Relaxed structures from a DFT study of these cases:
- Sn on In's site with added H near the interface of amorphous HfO2 on amorphous In3GaZn2O8
- Sn on In's site near the interface of amorphous HfO2 on amorphous In3GaZn2O8

They can include metastable forms and reference structures, such as a clean host or a free molecule. Learned potentials proposed many of the starting structures, and made any amorphous part.

A periodic cell (Ga10Hf40In29O160SnZn20, net moment 1 μB), relaxed in HSE06:
260
Lattice="11 0 0 0 11 0 0 0 26.6804" pbc="T T T"
O 4.34 5.768 0.315
In 1.725 9.24 0.282
O 5.06 0.009 0.53
O 3.488 8.277 0.715
Ga 0.821 4.069 0.754
O 10.498 5.381 0.898
In 9.636 1.811 0.959
Zn 5.079 1.877 1.1
O 0.429 7.754 1.109
O 7.019 5.299 1.427
Zn 6.911 7.399 1.425
O 7.441 9.658 1.467
O 8.867 7.348 1.559
In 9.63 9.387 1.807
O 0.589 2.579 1.899
O 0.714 10.183 1.918
In 1.884 0.928 1.973
O 1.939 5.048 1.974
In 4.846 9.511 1.974
In 3.673 6.508 2.102
Zn 7.227 0.379 2.336
In 8.895 5.265 2.332
O 3.558 2.145 2.411
Ga 0.748 6.454 2.412
O 9.244 0.397 2.49
O 6.429 2.256 2.531
Zn 5.957 4.117 2.478
O 9.159 3.202 2.76
O 5.387 7.615 2.759
O 3.119 10.398 2.955
Zn 3.019 3.8 3.273
O 2.14 7.34 3.279
O 4.599 5.024 3.452
O 5.781 10.673 3.572
O 10.507 5.929 3.654
Zn 4.253 0.864 3.812
In 1.566 9.227 3.768
O 10.283 9.073 3.901
Zn 7.784 2.401 3.965
In 10.98 3.376 3.988
O 7.897 5.613 4.223
O 0.656 1.298 4.298
In 9.965 0.094 4.541
In 5.765 6.564 4.663
In 9.243 7.37 4.676
O 1.852 3.917 4.786
O 7.277 8.062 4.91
O 8.025 0.643 4.955
In 6.638 9.906 5.354
O 3.49 1.343 5.465
O 7.075 3.059 5.672
O 9.795 3.675 5.657
Ga 8.085 4.635 5.831
O 3.862 6.862 5.765
O 1.881 9.148 5.839
In 1.534 1.271 6.228
In 2.609 5.216 6.209
O 6.311 5.453 6.331
O 4.743 9.684 6.387
O 10.71 0.038 6.563
O 9.901 7.936 6.556
Ga 3.399 8.406 6.628
Zn 5.5 3.554 6.831
Ga 4.253 0.413 6.854
In 7.636 1.403 6.946
Zn 0.319 9.174 6.99
O 7.456 10.341 7.235
O 5.574 1.539 7.41
O 8.777 5.328 7.448
O 1.004 5.504 7.444
O 3.816 4.169 7.481
In 10.538 3.977 7.668
O 2.726 0.363 7.856
O 0.84 2.292 7.941
Ga 9.139 7.066 7.931
O 9.069 2.275 8.106
Zn 6.502 5.993 8.133
O 2.964 8.071 8.469
In 10.341 0.56 8.591
O 6.367 4.012 8.788
O 7.555 7.57 8.767
O 0.553 9.703 8.928
Zn 1.407 6.636 8.957
In 7.054 9.701 9.131
O 10.401 6.999 9.28
Zn 5.409 1.292 9.41
Zn 2.114 2.041 9.387
In 2.674 9.968 9.447
In 4.357 4.425 9.498
O 4.911 10.371 9.633
O 7.273 1.109 9.744
O 5.357 6.346 9.735
In 8.027 3.307 9.75
O 10.02 4.228 9.795
O 9.097 10.01 9.783
O 4.003 2.449 9.912
O 2.702 5.637 10.172
Ga 10.51 8.751 10.275
O 10.442 1.185 10.544
In 3.799 7.348 10.591
O 2.32 0.51 10.753
Ga 9.789 5.895 10.782
O 1.195 7.783 10.864
In 6.994 7.051 11.009
O 6.568 9.059 11.139
O 1.631 2.997 11.165
O 8.004 5.275 11.181
In 8.547 0.566 11.279
O 9.175 7.672 11.344
In 10.602 3.03 11.609
O 3.432 9.091 11.56
Ga 5.081 10.105 11.593
O 8.49 2.689 11.759
Zn 0.79 0.395 11.887
In 3.568 1.949 11.949
In 2.038 4.824 12.033
O 4.015 4.068 12.121
O 5.404 0.875 12.247
O 10.865 5.215 12.159
O 10.938 9.647 12.167
O 5.275 6.794 12.451
Sn 1.338 8.25 12.778
Zn 8.059 4.219 12.91
O 8.088 10.659 13.046
In 9.126 8.782 13.109
O 10.788 1.503 13.167
Ga 4.972 5.144 13.215
O 2.246 6.486 13.359
O 2.589 1.004 13.551
O 5.178 9.84 13.638
O 6.386 4.15 13.777
O 10.746 7.529 13.845
O 1.22 3.88 13.918
Zn 5.819 8.012 13.941
O 7.696 7.693 14.049
Hf 6.338 0.411 14.216
Zn 3.366 10.394 14.343
O 9.258 4.582 14.387
Hf 0.06 5.564 14.35
O 2.265 8.771 14.492
Zn 9.769 0.71 14.72
Hf 1.167 2.019 14.689
O 4.309 5.333 14.963
O 5.21 1.939 15.081
Hf 3.091 6.974 15.341
O 8.041 0.469 15.401
O 0.464 10.919 15.387
Zn 8.284 6.736 15.564
O 10.431 2.418 15.69
Hf 5.812 3.924 15.748
O 4.852 7.981 15.654
O 1.512 5.807 15.881
O 5.798 10.758 16.145
O 2.45 2.376 16.225
O 10.028 5.987 16.201
O 3.08 10.719 16.286
O 7.484 2.846 16.367
Hf 9.267 3.891 16.407
O 6.934 5.48 16.367
Hf 1.327 9.766 16.738
Hf 4.314 1.233 16.832
O 7.625 7.965 17.05
O 2.376 7.865 17.154
Hf 5.782 8.941 17.179
Hf 7.78 0.967 17.326
O 4.648 3.411 17.312
O 10.75 8.316 17.397
O 0.117 4.134 17.591
Hf 0.621 6.441 17.632
O 9.46 10.729 17.683
Hf 2.001 3.348 17.895
O 8.644 4.707 18.179
O 5.925 1.295 18.299
O 9.217 2.117 18.265
Hf 7.084 6.042 18.336
O 5.289 7.413 18.424
Hf 9.009 8.848 18.358
O 4.488 9.915 18.524
O 7.197 10.059 18.5
O 1.265 10.709 18.497
O 3.347 1.919 18.673
O 2.172 5.204 18.71
O 0.88 2.174 19.122
Hf 10.461 0.609 19.254
O 5.974 4.824 19.296
Hf 5.229 3.021 19.439
Hf 10.046 3.719 19.429
O 10.691 5.921 19.495
O 8.336 7.22 19.495
Hf 3.67 8.19 19.475
O 1.551 7.769 19.756
O 10.01 9.523 20.005
Hf 5.885 10.73 20.02
Hf 2.484 0.726 20.106
O 6.816 2.451 20.495
Hf 1.537 5.816 20.631
O 4.504 1.058 20.721
O 9.815 1.991 20.713
O 8.685 4.541 20.696
O 3.649 6.564 20.666
O 2.715 9.773 20.771
O 5.056 9.045 20.909
O 0.622 0.23 21.012
O 0.467 4.037 21.033
Hf 9.306 6.367 21.138
O 4.309 3.708 21.151
Hf 0.709 9.111 21.198
O 7.308 10.633 21.37
O 2.292 1.967 21.726
O 0.118 7.015 21.865
Hf 7.497 3.496 21.985
Hf 0.305 2.187 22.095
O 8.05 7.623 22.097
Hf 4.401 5.506 22.249
O 6.42 5.215 22.389
O 2.259 5.654 22.528
Hf 3.897 9.168 22.632
Hf 4.156 2.168 22.662
Hf 8.217 9.537 22.663
O 1.967 8.585 22.828
O 10.233 9.415 22.795
O 4.205 0.064 23.129
O 8.874 5.369 23.056
O 6.2 2.368 23.242
O 8.904 2.632 23.27
O 4.799 7.392 23.269
O 4.037 4.058 23.637
O 0.591 0.7 23.723
O 0.43 3.274 23.824
Hf 7.283 6.591 23.802
Hf 1.357 6.88 23.826
O 8.627 10.924 24.238
O 7.298 8.652 24.26
O 3.214 1.846 24.571
Hf 9.715 4.233 24.56
Hf 7.541 1.708 24.669
Hf 10.52 10.255 24.696
O 3.768 9.22 24.848
O 6.143 0.203 24.937
O 10.946 5.923 24.901
O 5.769 5.815 24.993
O 2.821 6.318 25.033
O 0.603 8.517 25.242
Hf 4.134 0.138 25.281
Hf 1.168 1.907 25.269
O 8.024 3.519 25.467
O 8.441 6.234 25.465
Hf 3.842 4.333 25.606
Hf 4.504 7.398 25.593
Hf 7.305 9.902 26.081
O 10.858 0.565 26.199
O 10.582 3.114 26.197
O 9.307 9.152 26.209
O 2.149 3.529 26.273
Zn 6.744 4.681 26.308
O 5.263 3.176 26.385
Hf 10.042 7.118 26.361
O 2.386 0.298 26.511
O 6.064 8.297 26.544
O 7.961 0.967 26.615

A periodic cell (Ga10HHf40In29O160SnZn20), relaxed in r2SCAN:
261
Lattice="11 0 0 0 11 0 0 0 26.6804" pbc="T T T"
O 4.354 5.719 0.332
In 1.729 9.241 0.268
O 5.072 10.989 0.515
Ga 0.845 4.071 0.741
O 3.475 8.245 0.735
In 9.63 1.822 0.948
O 10.52 5.386 0.915
Zn 5.082 1.861 1.066
O 0.406 7.777 1.131
O 7.001 5.288 1.438
Zn 6.913 7.381 1.426
O 7.427 9.636 1.486
O 8.861 7.33 1.593
In 9.633 9.377 1.8
O 0.593 2.601 1.914
O 0.724 10.191 1.926
In 1.886 0.936 2
O 1.946 5.033 1.991
In 4.869 9.491 1.961
In 3.667 6.488 2.108
Zn 7.236 0.402 2.272
In 8.89 5.256 2.332
O 3.58 2.145 2.401
Ga 0.74 6.445 2.405
O 9.253 0.392 2.481
O 6.421 2.256 2.51
Zn 5.931 4.103 2.474
O 9.146 3.189 2.745
O 5.391 7.595 2.769
O 3.146 10.396 2.958
Zn 3.029 3.777 3.282
O 2.128 7.313 3.306
O 4.596 5.006 3.48
O 5.806 10.692 3.543
O 10.524 5.895 3.67
In 1.572 9.224 3.745
Zn 4.28 0.862 3.81
Zn 7.77 2.408 3.947
O 10.291 9.073 3.901
In 10.994 3.386 3.962
O 7.905 5.625 4.223
O 0.709 1.273 4.253
In 9.98 0.109 4.527
In 5.781 6.576 4.66
In 9.262 7.363 4.681
O 1.87 3.871 4.803
O 8.042 0.679 4.934
O 7.301 8.081 4.898
In 6.659 9.937 5.322
O 3.54 1.35 5.466
O 7.067 3.08 5.644
O 9.797 3.647 5.627
O 3.869 6.892 5.732
Ga 8.095 4.638 5.824
O 1.88 9.195 5.81
In 1.575 1.284 6.21
In 2.623 5.239 6.184
O 6.318 5.465 6.329
O 4.766 9.69 6.364
O 10.733 0.063 6.533
O 9.925 7.971 6.553
Ga 3.394 8.435 6.602
Zn 5.496 3.571 6.831
Ga 4.287 0.413 6.885
In 7.66 1.44 6.944
Zn 0.347 9.196 7.005
O 7.505 10.366 7.182
O 5.596 1.577 7.388
O 8.82 5.348 7.412
O 0.993 5.547 7.387
O 3.812 4.191 7.476
In 10.559 3.993 7.655
O 2.737 0.347 7.844
O 0.874 2.315 7.922
Ga 9.166 7.083 7.929
O 9.107 2.328 8.076
Zn 6.47 6.008 8.13
O 2.908 8.085 8.399
In 10.348 0.582 8.569
O 7.554 7.563 8.721
O 6.36 4.038 8.767
Zn 1.408 6.696 8.897
O 0.558 9.735 8.917
In 7.057 9.684 9.063
O 10.443 7.04 9.277
Zn 5.463 1.381 9.406
Zn 2.089 2.065 9.406
In 4.333 4.452 9.518
In 2.692 9.967 9.467
O 5.039 10.454 9.502
O 7.326 1.229 9.721
O 5.317 6.381 9.712
O 9.078 10.043 9.684
In 8.035 3.346 9.77
O 10.044 4.263 9.789
O 3.993 2.459 9.885
O 2.626 5.665 10.138
Ga 10.496 8.791 10.287
O 10.466 1.224 10.519
In 3.74 7.318 10.684
O 2.292 0.552 10.752
Ga 9.777 5.91 10.779
In 6.958 7.044 10.995
O 1.222 7.917 10.957
O 7.967 5.241 11.147
O 6.646 9.09 11.125
O 1.651 3.071 11.175
In 8.577 0.567 11.259
O 9.098 7.634 11.293
O 3.607 9.189 11.329
Ga 5.175 10.174 11.503
In 10.626 3.052 11.629
O 8.529 2.697 11.798
Zn 0.754 0.335 11.874
In 3.558 1.997 11.943
O 10.611 9.712 12.048
O 4.012 4.158 12.056
In 2.007 4.926 12.069
O 5.419 0.924 12.199
O 10.836 5.271 12.184
O 5.214 6.834 12.43
Zn 8.07 4.234 12.911
Sn 1.241 8.433 12.914
H 1.978 10.021 12.858
In 8.963 8.799 13.046
O 7.947 10.7 13.002
O 10.832 1.495 13.167
Ga 4.966 5.175 13.217
O 2.205 6.621 13.417
O 2.677 1.167 13.64
O 5.084 9.877 13.621
O 6.385 4.177 13.755
O 1.201 3.973 13.939
O 10.64 7.622 13.88
Zn 5.732 8.062 13.926
O 7.592 7.643 13.999
Hf 6.304 0.418 14.194
Zn 3.249 10.391 14.322
O 9.227 4.671 14.398
Hf 0.031 5.661 14.394
Zn 9.774 0.767 14.722
Hf 1.183 2.105 14.691
O 2.129 8.703 14.909
O 4.293 5.325 14.959
O 5.204 1.963 15.071
O 8.051 0.45 15.37
O 0.475 10.986 15.396
Zn 8.251 6.734 15.527
Hf 3.096 6.969 15.477
O 10.405 2.472 15.67
Hf 5.81 3.921 15.734
O 4.865 7.993 15.672
O 1.477 5.841 15.954
O 5.813 10.768 16.15
O 2.443 2.428 16.246
O 7.486 2.834 16.347
O 9.993 6.015 16.255
O 3.085 10.757 16.288
Hf 9.239 3.927 16.416
O 6.944 5.466 16.372
Hf 1.323 9.77 16.671
Hf 4.318 1.247 16.825
O 7.634 7.971 17.018
Hf 5.794 8.955 17.192
Hf 7.777 0.944 17.302
O 4.678 3.431 17.326
O 2.535 7.768 17.409
O 10.809 8.313 17.396
O 0.088 4.126 17.624
O 9.479 10.698 17.644
Hf 0.617 6.434 17.726
Hf 1.968 3.331 17.939
O 8.6 4.66 18.219
O 5.926 1.291 18.289
O 9.2 2.073 18.28
Hf 7.054 6.038 18.345
Hf 9.023 8.826 18.324
O 5.308 7.397 18.424
O 4.48 9.899 18.534
O 7.215 10.049 18.507
O 1.281 10.689 18.501
O 3.345 1.91 18.676
O 2.159 5.168 18.775
O 0.859 2.141 19.142
Hf 10.457 0.561 19.248
Hf 3.573 8.138 19.349
Hf 5.226 3.012 19.426
Hf 10.008 3.674 19.447
O 5.965 4.833 19.355
O 10.647 5.87 19.537
O 8.331 7.204 19.482
O 1.441 7.708 19.769
O 9.991 9.497 19.998
Hf 5.899 10.709 20.038
Hf 2.49 0.665 20.078
O 6.807 2.434 20.497
O 4.505 1.037 20.72
O 9.799 1.937 20.73
O 8.684 4.511 20.746
Hf 1.5 5.773 20.678
O 3.605 6.594 20.671
O 2.712 9.695 20.73
O 5.104 9.059 20.934
O 0.628 0.182 21.019
O 4.276 3.689 21.135
O 0.456 3.989 21.06
Hf 9.272 6.355 21.15
Hf 0.688 9.075 21.202
O 7.342 10.678 21.383
O 2.289 1.924 21.71
O 0.077 6.974 21.915
Hf 7.468 3.467 21.994
Hf 0.307 2.137 22.084
O 8.007 7.623 22.096
Hf 4.393 5.489 22.207
O 6.405 5.196 22.39
Hf 4.136 2.142 22.641
O 2.255 5.63 22.558
Hf 3.904 9.126 22.581
Hf 8.189 9.537 22.672
O 1.952 8.559 22.826
O 10.204 9.401 22.805
O 4.185 0.023 23.115
O 8.852 5.378 23.101
O 6.176 2.349 23.259
O 8.879 2.613 23.288
O 4.796 7.358 23.284
O 4.03 4.048 23.619
O 0.6 0.662 23.735
O 0.43 3.237 23.821
Hf 7.252 6.587 23.808
Hf 1.346 6.867 23.84
O 7.261 8.65 24.277
O 8.607 10.923 24.268
Hf 9.723 4.196 24.542
O 3.207 1.828 24.556
Hf 7.509 1.708 24.694
Hf 10.499 10.242 24.698
O 6.128 0.182 24.927
O 10.926 5.9 24.913
O 3.739 9.189 24.866
O 5.755 5.78 25.003
O 2.798 6.298 25.071
O 0.579 8.496 25.248
Hf 4.122 0.11 25.257
Hf 1.176 1.883 25.274
O 8.056 3.503 25.516
O 8.392 6.274 25.511
Hf 3.872 4.298 25.59
Hf 4.484 7.371 25.591
Hf 7.276 9.885 26.087
O 10.845 0.555 26.214
O 10.607 3.116 26.204
O 9.286 9.143 26.226
O 5.311 3.119 26.326
O 2.18 3.5 26.283
Zn 6.765 4.686 26.311
Hf 10.028 7.106 26.357
O 2.389 0.301 26.517
O 6.036 8.28 26.574
O 7.919 0.954 26.658

A periodic cell (Ga10HHf40In29O160SnZn20), relaxed in r2SCAN:
261
Lattice="11 0 0 0 11 0 0 0 26.6804" pbc="T T T"
O 4.37 5.713 0.331
In 1.736 9.246 0.276
O 5.062 10.997 0.52
Ga 0.853 4.079 0.747
O 3.486 8.246 0.732
In 9.627 1.835 0.949
O 10.531 5.397 0.924
Zn 5.063 1.873 1.058
O 0.41 7.787 1.136
O 7.001 5.299 1.436
Zn 6.92 7.396 1.426
O 7.432 9.63 1.471
O 8.868 7.337 1.593
In 9.637 9.387 1.798
O 0.589 2.619 1.921
O 0.731 10.198 1.935
In 1.876 0.95 2.029
O 1.951 5.035 2.008
In 4.867 9.499 1.965
In 3.673 6.489 2.103
Zn 7.234 0.414 2.218
In 8.889 5.268 2.327
O 3.571 2.166 2.395
Ga 0.745 6.454 2.406
O 9.251 0.402 2.477
O 6.407 2.264 2.501
Zn 5.927 4.115 2.468
O 9.138 3.202 2.744
O 5.395 7.602 2.765
O 3.154 10.409 2.969
Zn 3.031 3.784 3.315
O 2.137 7.32 3.304
O 4.597 5.014 3.485
O 5.828 10.704 3.526
O 10.533 5.898 3.674
In 1.581 9.23 3.747
Zn 4.313 0.886 3.784
Zn 7.758 2.408 3.932
O 10.297 9.09 3.898
In 10.988 3.425 3.953
O 0.719 1.302 4.228
O 7.908 5.653 4.213
In 9.994 0.133 4.517
In 5.787 6.595 4.656
In 9.267 7.382 4.677
O 1.867 3.862 4.847
O 8.057 0.702 4.935
O 7.304 8.1 4.903
In 6.679 9.964 5.315
O 3.569 1.418 5.424
O 7.07 3.106 5.624
O 9.803 3.691 5.627
O 3.882 6.911 5.732
Ga 8.096 4.664 5.811
O 1.891 9.189 5.808
In 1.596 1.408 6.174
In 2.623 5.273 6.203
O 6.32 5.484 6.326
O 4.77 9.736 6.335
O 10.763 0.125 6.513
O 9.926 8.028 6.537
Ga 3.42 8.464 6.586
Ga 4.295 0.465 6.84
Zn 5.497 3.603 6.811
In 7.664 1.477 6.936
Zn 0.354 9.249 6.984
O 7.508 10.404 7.181
O 5.601 1.613 7.38
O 8.814 5.417 7.388
O 0.997 5.615 7.4
O 3.814 4.211 7.478
In 10.555 4.06 7.649
O 2.737 0.423 7.785
O 0.884 2.394 7.902
Ga 9.154 7.157 7.913
O 9.104 2.381 8.065
Zn 6.531 6.034 8.126
O 2.965 8.131 8.401
In 10.365 0.636 8.54
O 6.379 4.058 8.747
O 7.555 7.63 8.721
Zn 1.376 6.727 8.947
O 0.579 9.781 8.891
In 7.069 9.756 9.076
O 10.412 7.104 9.271
Zn 5.464 1.413 9.396
Zn 2.088 2.16 9.398
In 2.7 10.064 9.401
In 4.368 4.477 9.514
O 5.007 10.494 9.495
O 7.325 1.232 9.714
O 5.386 6.386 9.713
O 9.104 10.098 9.679
In 8.044 3.384 9.757
O 10.035 4.344 9.771
O 4.007 2.498 9.892
O 2.675 5.698 10.121
Ga 10.516 8.848 10.274
O 10.472 1.322 10.467
In 3.786 7.406 10.466
O 2.295 0.611 10.721
Ga 9.776 5.991 10.786
O 1.233 7.891 10.892
O 1.661 3.154 11.146
In 6.979 7.12 11.05
O 6.62 9.159 11.115
O 7.981 5.314 11.159
In 8.61 0.624 11.252
O 9.117 7.72 11.325
O 3.555 9.21 11.276
Ga 5.128 10.208 11.502
In 10.63 3.154 11.591
Zn 0.757 0.452 11.839
O 8.518 2.763 11.763
In 3.541 2.048 11.948
O 10.725 9.787 11.991
O 4.015 4.183 12.092
In 2.041 5.01 12.066
O 5.391 0.954 12.215
O 10.865 5.345 12.163
O 5.259 6.837 12.454
Sn 1.518 8.606 12.767
Zn 8.055 4.277 12.906
O 8.058 10.786 13.046
O 10.73 1.578 13.087
In 9.106 8.863 13.094
Ga 4.996 5.186 13.245
O 2.52 1.143 13.536
O 2.201 6.617 13.546
O 5.021 9.872 13.555
O 6.382 4.13 13.785
O 1.156 3.97 13.889
O 10.768 7.713 13.879
Zn 5.722 8.089 13.926
O 7.624 7.789 14.021
Hf 6.231 0.391 14.201
Zn 3.046 10.345 14.191
O 9.213 4.804 14.362
Hf 0.088 5.704 14.377
Zn 9.563 0.843 14.548
Hf 1.059 2.109 14.647
O 4.316 5.265 15.004
H 0.754 8.158 15
O 5.149 1.92 15.077
O 0.277 0.053 15.254
O 7.944 0.411 15.433
Zn 8.27 6.748 15.474
O 1.581 8.383 15.527
O 10.263 2.507 15.593
Hf 3.09 6.82 15.586
O 4.79 7.975 15.652
Hf 5.791 3.858 15.766
O 1.508 5.617 16.017
O 5.625 10.673 16.067
O 2.334 2.306 16.212
O 10.053 6.064 16.236
O 2.861 10.664 16.179
O 7.002 5.425 16.339
O 7.476 2.827 16.393
Hf 9.206 4.011 16.376
Hf 0.955 9.985 16.727
Hf 4.19 1.126 16.781
O 7.653 7.95 17.017
Hf 5.797 8.917 17.153
Hf 7.79 0.964 17.342
O 4.555 3.361 17.288
O 10.811 8.275 17.537
O 0.042 4.064 17.606
O 2.711 7.346 17.578
O 9.646 10.651 17.616
Hf 0.671 6.39 17.751
Hf 1.927 3.27 17.91
O 5.882 1.254 18.225
O 8.624 4.646 18.217
Hf 7.078 6.019 18.319
O 9.166 1.999 18.382
O 5.391 7.392 18.443
Hf 9.017 8.802 18.36
O 4.484 9.859 18.486
O 7.256 10.088 18.455
O 3.285 1.814 18.643
O 1.246 10.73 18.584
O 2.122 5.016 18.872
O 0.81 2.16 19.203
O 5.954 4.755 19.223
Hf 3.603 8.07 19.345
Hf 10.416 0.542 19.355
Hf 5.179 2.962 19.38
Hf 10.019 3.657 19.457
O 10.664 5.833 19.544
O 8.35 7.177 19.485
O 1.458 7.674 19.808
Hf 5.895 10.705 20.008
Hf 2.469 0.652 20.127
O 9.95 9.498 20.061
O 6.78 2.377 20.445
O 4.493 1.017 20.706
O 8.654 4.502 20.727
Hf 1.506 5.734 20.706
O 3.639 6.54 20.664
O 2.714 9.678 20.734
O 9.762 1.94 20.807
O 5.118 9.064 20.925
O 0.619 0.17 21.085
O 4.31 3.669 21.13
O 0.396 4 21.136
Hf 9.287 6.326 21.16
Hf 0.698 9.044 21.224
O 7.352 10.658 21.343
O 2.285 1.942 21.732
Hf 7.47 3.4 21.943
O 0.085 6.966 21.936
Hf 0.298 2.147 22.127
O 8.016 7.611 22.081
Hf 4.42 5.467 22.216
O 6.433 5.157 22.374
Hf 4.14 2.134 22.644
O 2.277 5.621 22.577
Hf 3.917 9.122 22.572
Hf 8.205 9.527 22.649
O 1.966 8.55 22.835
O 10.213 9.383 22.83
O 4.184 0.02 23.111
O 8.885 5.389 23.1
O 6.184 2.323 23.242
O 8.873 2.617 23.302
O 4.812 7.349 23.271
O 4.044 4.029 23.622
O 0.604 0.663 23.763
Hf 7.27 6.573 23.793
Hf 1.356 6.859 23.849
O 0.433 3.239 23.857
O 7.281 8.639 24.259
O 8.604 10.922 24.262
O 3.213 1.824 24.565
Hf 9.718 4.2 24.553
Hf 7.507 1.709 24.701
Hf 10.498 10.241 24.708
O 6.127 0.175 24.929
O 10.941 5.895 24.93
O 3.753 9.181 24.859
O 5.764 5.773 24.986
O 2.811 6.289 25.079
Hf 4.122 0.104 25.259
Hf 1.18 1.877 25.301
O 0.589 8.495 25.256
O 8.062 3.495 25.538
O 8.405 6.259 25.507
Hf 3.876 4.293 25.59
Hf 4.497 7.366 25.582
Hf 7.285 9.873 26.068
O 10.838 0.555 26.234
O 10.611 3.123 26.219
O 9.292 9.14 26.223
O 5.324 3.116 26.312
O 2.19 3.499 26.297
Zn 6.769 4.694 26.309
Hf 10.038 7.108 26.358
O 2.388 0.299 26.52
O 6.049 8.273 26.556
O 7.915 0.946 26.666
